Relaxed structures: Fm-3m MgO(100) on I-42d MgGeP2(001)

4 cells of MgO(100) on 1 of MgGeP2(001), with [01-1] along [100]; the film is strained by −2.9% and −2.9% in the plane and +1.9% along its normal. The learned potential PET-MAD placed the film on the substrate, for up to three pairs of terminations. DFT then relaxed up to 6 Å on each side of the interface, with the rest of the substrate held and the rest of the film rigid, and the same atoms of each slab alone.

The interface (7 Ge, 43 Mg, 36 O and 14 P atoms), relaxed in r2SCAN+rVV10:
100
Lattice="5.7457 0 0 0 5.7457 0 0 0 51.2" pbc="T T F"
P 1.785 5.027 6.737
Mg 2.581 3.058 8.028
Ge 0.434 5.415 8.38
P 4.481 4.212 9.416
P 1.267 1.479 9.52
Mg 2.942 0.008 10.764
Ge 5.731 2.866 10.878
P 1.465 4.161 12.129
P 4.308 1.596 12.178
Mg 0 0 13.478
Ge 2.873 2.873 13.478
P 1.61 1.436 14.802
P 4.136 4.309 14.802
Ge 2.873 0 16.125
Mg 0 2.873 16.125
P 4.309 1.263 17.449
P 1.436 4.483 17.449
Ge 0 0 18.772
Mg 2.873 2.873 18.772
P 1.33 1.367 20.136
P 4.465 4.315 20.076
Ge 5.721 2.837 21.335
Mg 2.901 5.645 21.585
P 4.185 1.762 22.692
P 1.174 4.146 22.936
Ge 3.485 3.644 23.927
Mg 0.261 0.609 23.986
P 1.411 2.893 24.738
Mg 0.956 3.832 27.314
O 5.269 5.288 27.298
Mg 3.823 0.961 27.43
O 2.4 2.385 27.433
O 5.253 2.389 27.4
Mg 3.825 3.835 27.399
O 2.393 5.278 27.386
Mg 0.961 0.968 27.468
Mg 2.39 2.404 29.544
Mg 5.263 2.403 29.539
O 0.949 3.837 29.54
O 3.832 3.84 29.541
Mg 2.388 5.262 29.538
O 0.95 0.956 29.552
O 3.831 0.953 29.55
Mg 5.266 5.264 29.552
Mg 0.953 0.958 31.688
Mg 3.826 0.958 31.685
O 2.39 2.395 31.683
O 5.262 2.395 31.686
Mg 0.953 3.831 31.686
Mg 3.827 3.832 31.689
O 2.39 5.267 31.687
O 5.263 5.267 31.689
O 0.953 0.957 33.828
O 3.826 0.957 33.828
Mg 2.389 2.393 33.828
Mg 5.262 2.393 33.828
O 0.953 3.829 33.828
O 3.826 3.829 33.828
Mg 2.389 5.266 33.828
Mg 5.262 5.266 33.828
Mg 0.953 0.957 35.96
Mg 3.826 0.957 35.96
O 2.389 2.393 35.96
O 5.262 2.393 35.96
Mg 0.953 3.829 35.96
Mg 3.826 3.829 35.96
O 2.389 5.266 35.96
O 5.262 5.266 35.96
O 0.953 0.957 38.093
O 3.826 0.957 38.093
Mg 2.389 2.393 38.093
Mg 5.262 2.393 38.093
O 0.953 3.829 38.093
O 3.826 3.829 38.093
Mg 2.389 5.266 38.093
Mg 5.262 5.266 38.093
Mg 0.951 0.956 40.228
Mg 3.824 0.956 40.228
O 2.388 2.393 40.208
O 5.261 2.393 40.208
Mg 0.951 3.829 40.228
Mg 3.824 3.829 40.228
O 2.388 5.266 40.208
O 5.261 5.266 40.208
O 0.95 0.956 42.337
O 3.823 0.956 42.337
O 0.95 3.829 42.337
O 3.823 3.829 42.337
Mg 2.387 2.393 42.356
Mg 5.26 2.393 42.356
Mg 2.387 5.266 42.356
Mg 5.26 5.266 42.356
Mg 0.95 0.956 44.482
Mg 3.823 0.956 44.482
O 2.387 2.393 44.491
O 5.26 2.393 44.491
Mg 0.95 3.829 44.482
Mg 3.823 3.829 44.482
O 2.387 5.266 44.491
O 5.26 5.266 44.491

The strained slab of Fm-3m MgO(100) alone (36 Mg and 36 O atoms), relaxed in r2SCAN+rVV10:
72
Lattice="5.7457 0 0 0 5.7457 0 0 0 30.24" pbc="T T F"
O 2.386 2.37 6.546
O 5.259 2.37 6.546
O 2.386 5.243 6.546
O 5.259 5.243 6.546
Mg 0.95 0.934 6.584
Mg 3.823 0.934 6.584
Mg 0.95 3.807 6.584
Mg 3.823 3.807 6.584
O 0.95 0.934 8.711
O 3.823 0.934 8.711
Mg 2.386 2.37 8.705
Mg 5.259 2.37 8.705
O 0.95 3.807 8.711
O 3.823 3.807 8.711
Mg 2.386 5.243 8.705
Mg 5.259 5.243 8.705
Mg 0.95 0.934 10.849
Mg 3.823 0.934 10.849
O 2.386 2.37 10.849
O 5.259 2.37 10.849
Mg 0.95 3.807 10.849
Mg 3.823 3.807 10.849
O 2.386 5.243 10.849
O 5.259 5.243 10.849
O 0.95 0.934 12.988
O 3.823 0.934 12.988
Mg 2.387 2.37 12.988
Mg 5.26 2.37 12.988
O 0.95 3.807 12.988
O 3.823 3.807 12.988
Mg 2.387 5.243 12.988
Mg 5.26 5.243 12.988
Mg 0.95 0.934 15.12
Mg 3.823 0.934 15.12
O 2.387 2.37 15.12
O 5.26 2.37 15.12
Mg 0.95 3.807 15.12
Mg 3.823 3.807 15.12
O 2.387 5.243 15.12
O 5.26 5.243 15.12
O 0.95 0.934 17.253
O 3.823 0.934 17.253
Mg 2.387 2.37 17.253
Mg 5.26 2.37 17.253
O 0.95 3.807 17.253
O 3.823 3.807 17.253
Mg 2.387 5.243 17.253
Mg 5.26 5.243 17.253
Mg 0.949 0.933 19.388
Mg 3.822 0.933 19.388
O 2.385 2.37 19.368
O 5.258 2.37 19.368
Mg 0.949 3.806 19.388
Mg 3.822 3.806 19.388
O 2.385 5.243 19.368
O 5.258 5.243 19.368
O 0.947 0.933 21.496
O 3.82 0.933 21.496
Mg 2.384 2.37 21.516
Mg 5.257 2.37 21.516
O 0.947 3.806 21.496
O 3.82 3.806 21.496
Mg 2.384 5.242 21.516
Mg 5.257 5.242 21.516
Mg 0.947 0.933 23.642
Mg 3.82 0.933 23.642
Mg 0.947 3.806 23.642
Mg 3.82 3.806 23.642
O 2.384 2.37 23.651
O 5.257 2.37 23.651
O 2.384 5.243 23.651
O 5.257 5.243 23.651
